Relaxed point defects in W3GaSi5 (C2)

Each is one defect in a periodic cell, named by the atoms that it adds and removes. Nearby atoms may have rearranged, and its site needn't be the most stable one. Unless it was free, the lattice is the bulk crystal's, which may come from another functional.

One W vacancy (Ga8Si40W23), relaxed in r2SCAN:
71
Lattice="0.0435 8.0559 6.533 9.2775 0 -6.5047 -18.5551 16.1118 13.0095" pbc="T T T"
W 3.461 1.999 -2.21
Si 8.102 4.63 -2.168
Si 3.43 4.655 -2.171
Si 5.845 3.369 -2.15
Ga 0 1.433 0
Si 2.338 2.678 0.025
Ga 2.219 5.263 0.003
Si 0 6.725 0
Si 4.638 6.696 0.006
W 2.334 8.043 0.01
W 6.986 8.033 0.021
Si -1.074 3.36 2.063
Si 1.107 4.648 2.176
W -1.098 6.036 2.226
W 3.513 6.029 2.213
Si 1.151 7.395 2.165
Si -1.108 8.683 2.173
Si 3.55 8.682 2.196
W 1.207 10.065 2.237
W 5.86 10.055 2.238
W -3.494 6.029 4.301
Si -3.507 8.673 4.335
W -5.806 10.067 4.298
W -1.13 10.068 4.286
Si -5.828 12.704 4.326
Si -5.762 7.392 4.361
Si -1.094 7.389 4.375
Si 1.157 8.683 4.359
Si -3.422 11.413 4.358
Si -1.064 12.704 4.357
Si 1.117 11.416 4.47
Ga -9.278 9.368 6.505
Ga -4.611 9.363 6.516
Si -6.945 10.738 6.516
Si -2.294 10.734 6.508
W -9.278 12.064 6.505
W -4.6 12.062 6.519
Ga -2.176 13.319 6.53
Ga -6.947 13.388 6.52
Si -9.278 14.801 6.505
Si -4.595 14.752 6.527
W -6.943 16.089 6.512
W -2.291 16.099 6.523
Si -10.474 11.437 8.653
Si -5.802 11.425 8.683
Si -8.059 12.686 8.701
Si -3.386 12.711 8.704
W -10.423 14.096 8.717
W -5.74 14.085 8.737
Si -8.14 15.445 8.662
Si -3.472 15.448 8.677
Si -10.391 16.739 8.679
Si -5.727 16.729 8.703
W -3.428 18.123 8.74
W -8.104 18.123 8.752
W -12.747 14.085 10.825
W -8.136 14.092 10.812
Si -12.784 16.738 10.842
W -10.441 18.121 10.801
Si -15.034 15.432 10.863
Si -10.385 15.451 10.872
Si -8.126 16.738 10.864
Si -8.037 19.493 10.89
Ga -13.901 17.419 13.026
Si -11.567 18.793 13.027
W -13.911 20.118 13.023
Ga -11.565 21.443 13.023
Si -15.09 19.469 15.185
Si -12.683 20.76 15.216
Si -12.755 23.488 15.184
W -17.366 22.152 17.33

One Ga vacancy (Ga7Si40W24), relaxed in r2SCAN:
71
Lattice="0.0435 8.0559 6.533 9.2775 0 -6.5047 -18.5551 16.1118 13.0095" pbc="T T T"
W 3.462 2.007 -2.208
Si 3.433 4.636 -2.171
Si 8.11 4.643 -2.16
Si 5.851 3.365 -2.139
Si 2.183 2.594 -0.015
W 0 4.036 0
Ga 2.334 5.315 0.006
Si 0 6.688 0
Si 4.672 6.72 0.021
W 2.329 8.027 0.012
W 6.969 8.023 0.02
Si -1.154 3.339 2.144
Si 1.217 4.65 2.189
W -1.141 6.035 2.234
W 3.529 6.036 2.234
Si 1.141 7.418 2.203
Si -1.112 8.665 2.183
Si 3.545 8.675 2.198
W 1.2 10.052 2.228
W 5.859 10.063 2.236
W -3.485 6.029 4.297
Si -3.499 8.677 4.332
W -5.814 10.066 4.292
W -1.149 10.06 4.29
Si -5.827 12.698 4.327
Si -1.174 12.706 4.344
Si -5.76 7.391 4.364
Si -1.084 7.419 4.396
Si -3.407 11.414 4.396
Si 1.198 11.395 4.389
Si 1.068 8.735 4.513
Ga -9.278 9.353 6.505
Ga -4.608 9.374 6.516
Si -2.14 10.65 6.548
Si -6.95 10.736 6.514
W -9.278 12.055 6.505
W -4.618 12.058 6.524
Ga -6.957 13.388 6.514
Ga -2.29 13.371 6.527
Si -4.629 14.776 6.512
Si -9.278 14.911 6.505
W -6.925 16.079 6.513
W -2.285 16.083 6.521
Si -10.302 16.791 8.524
Si -8.151 15.474 8.642
Si -10.471 11.418 8.661
Si -5.808 11.421 8.673
Si -8.067 12.699 8.693
Si -3.39 12.692 8.704
W -10.403 14.079 8.715
W -5.749 14.085 8.741
Si -3.474 15.447 8.674
Si -5.735 16.733 8.706
W -8.086 18.116 8.748
W -3.42 18.122 8.746
W -12.763 14.092 10.803
W -8.093 14.091 10.803
Si -10.375 15.474 10.835
Si -12.779 16.731 10.839
W -10.434 18.107 10.809
Si -15.056 15.455 10.856
Si -8.122 16.721 10.855
Si -8.041 19.474 10.882
Ga -13.903 17.43 13.027
Si -11.562 18.792 13.028
W -13.893 20.114 13.019
Ga -11.554 21.444 13.028
Si -15.105 19.469 15.147
Si -12.685 20.753 15.215
Si -12.734 23.511 15.191
W -17.386 22.135 17.332

One Si vacancy (Ga8Si39W24), relaxed in r2SCAN:
71
Lattice="0.0435 8.0559 6.533 9.2775 0 -6.5047 -18.5551 16.1118 13.0095" pbc="T T T"
W 3.48 1.999 -2.204
Si 8.101 4.643 -2.161
Si 3.448 4.655 -2.162
Si 5.843 3.36 -2.132
Si 2.338 2.634 0.021
Ga 2.335 5.322 0.004
Si 4.633 6.725 -0.037
W 2.339 8.023 0.002
W 6.985 8.036 0.013
Si -1.166 3.355 2.154
Si 1.248 4.635 2.183
W -1.132 6.03 2.215
W 3.538 6.03 2.229
Si 1.143 7.393 2.15
Si -1.125 8.668 2.184
Si 3.549 8.662 2.199
W 1.196 10.059 2.227
W 5.865 10.055 2.246
Si -5.762 7.488 4.197
W -3.464 6.036 4.286
Si -3.541 8.681 4.306
Si 1.14 8.666 4.339
W -5.813 10.075 4.347
W -1.153 10.063 4.311
Si -5.834 12.682 4.297
Si -1.173 12.706 4.344
Si -1.109 7.392 4.375
Si -3.429 11.432 4.378
Si 1.248 11.422 4.383
Ga -9.269 9.355 6.499
Ga -4.611 9.354 6.526
Ga 0.04 9.357 6.528
Si -6.944 10.749 6.515
Si -2.285 10.743 6.532
W -4.62 12.06 6.517
W 0.043 12.068 6.523
Ga -6.947 13.389 6.487
Ga -2.295 13.396 6.534
Si -9.265 14.785 6.53
Si 0.045 14.772 6.528
W -2.28 16.079 6.537
Si -4.648 14.801 6.553
Si -10.466 11.426 8.651
Si -5.805 11.424 8.684
Si -8.065 12.71 8.685
Si -3.398 12.702 8.706
W -5.757 14.019 8.735
W -10.401 14.091 8.725
Si -7.973 15.525 8.673
Si -3.62 15.536 8.676
Si -10.372 16.715 8.686
W -8.136 18.146 8.727
W -3.356 18.162 8.754
W -12.76 14.099 10.819
W -8.102 14.087 10.811
Si -8.065 16.742 10.837
W -10.439 18.113 10.824
Si -15.019 15.443 10.856
Si -10.365 15.459 10.879
Si -12.808 16.751 10.9
Si -8.04 19.481 10.887
W -16.254 16.07 12.931
Si -11.584 18.791 13.025
W -13.896 20.112 13.027
W -9.237 20.117 13.033
Ga -11.57 21.45 13.033
Ga -14.003 17.356 13.228
Si -15.065 19.298 15.162
Si -12.687 20.77 15.219
Si -12.749 23.508 15.186
W -17.396 22.146 17.312
